Relaxed surfaces of Al12W (Im-3)

Miller indices refer to the conventional cell with roughly a = 7.5 Å. A slab's termination, or an adsorbate's site, needn't be the most stable one. Unless it was free, the lattice is the bulk crystal's, which may come from another functional.

A (110) slab with N added as an adsorbate (24 Al, 1 N and 2 W atoms), relaxed in RPBE with the first 18 atoms held:
27
Lattice="6.6105 0 0 -2.2035 6.2324 0 0 0 25.5894" pbc="T T F"
Al 6.03 0.41 6.522
Al 0.091 2.884 7.265
Al 1.718 5.185 7.265
Al 1.779 0.643 7.788
Al 4.394 4.341 7.788
Al 4.292 1.64 8.199
W 2.218 3.106 8.921
Al 0.021 4.659 9.493
Al 0.046 1.756 9.858
Al 2.767 5.604 9.858
Al 2.758 0.968 10.516
Al 4.413 3.31 10.516
Al 1.654 3.505 11.55
Al -1.654 5.844 11.54
Al -0.554 2.148 12.573
Al 2.197 6.039 12.573
Al 2.157 1.36 13.231
Al 3.844 3.745 13.231
Al 0.011 4.664 13.646
W 6.596 0.002 14.145
Al 4.42 1.489 14.853
Al 0.196 2.428 15.367
Al 2.273 5.14 15.567
Al 2.037 0.22 15.798
Al 4.743 4.206 15.945
Al 2.394 2.589 16.896
N 3.161 4.205 16.943

A (110) slab with N added as an adsorbate (24 Al, 1 N and 2 W atoms), relaxed in RPBE with the first 18 atoms held:
27
Lattice="6.6105 0 0 -2.2035 6.2324 0 0 0 25.5894" pbc="T T F"
Al 6.03 0.41 6.522
Al 0.091 2.884 7.265
Al 1.718 5.185 7.265
Al 1.779 0.643 7.788
Al 4.394 4.341 7.788
Al 4.292 1.64 8.199
W 2.218 3.106 8.921
Al 0.021 4.659 9.493
Al 0.046 1.756 9.858
Al 2.767 5.604 9.858
Al 2.758 0.968 10.516
Al 4.413 3.31 10.516
Al 1.654 3.505 11.55
Al -1.654 5.844 11.54
Al -0.554 2.148 12.573
Al 2.197 6.039 12.573
Al 2.157 1.36 13.231
Al 3.844 3.745 13.231
Al -0.004 4.667 13.61
W 0.008 0.022 14.164
Al 4.487 1.408 14.881
Al 2.161 4.927 15.427
Al 0.219 2.386 15.528
Al 2.15 0.338 15.833
Al 4.799 4.486 15.916
N 5.038 2.688 16.333
Al 3.044 2.669 16.721

A (110) slab (24 Al and 2 W atoms), relaxed in RPBE with the first 18 atoms held:
26
Lattice="6.6105 0 0 -2.2035 6.2324 0 0 0 25.5894" pbc="T T F"
Al 6.03 0.41 6.522
Al 0.091 2.884 7.265
Al 1.718 5.185 7.265
Al 1.779 0.643 7.788
Al 4.394 4.341 7.788
Al 4.292 1.64 8.199
W 2.218 3.106 8.921
Al 0.021 4.659 9.493
Al 0.046 1.756 9.858
Al 2.767 5.604 9.858
Al 2.758 0.968 10.516
Al 4.413 3.31 10.516
Al 1.654 3.505 11.55
Al -1.654 5.844 11.54
Al -0.554 2.148 12.573
Al 2.197 6.039 12.573
Al 2.157 1.36 13.231
Al 3.844 3.745 13.231
Al -0.025 4.693 13.593
W 6.6 0.008 14.167
Al 4.539 1.465 14.905
Al 0.441 2.479 15.296
Al 2.218 4.992 15.298
Al 2.119 0.219 15.824
Al 4.907 4.162 15.823
Al 2.798 2.695 16.55
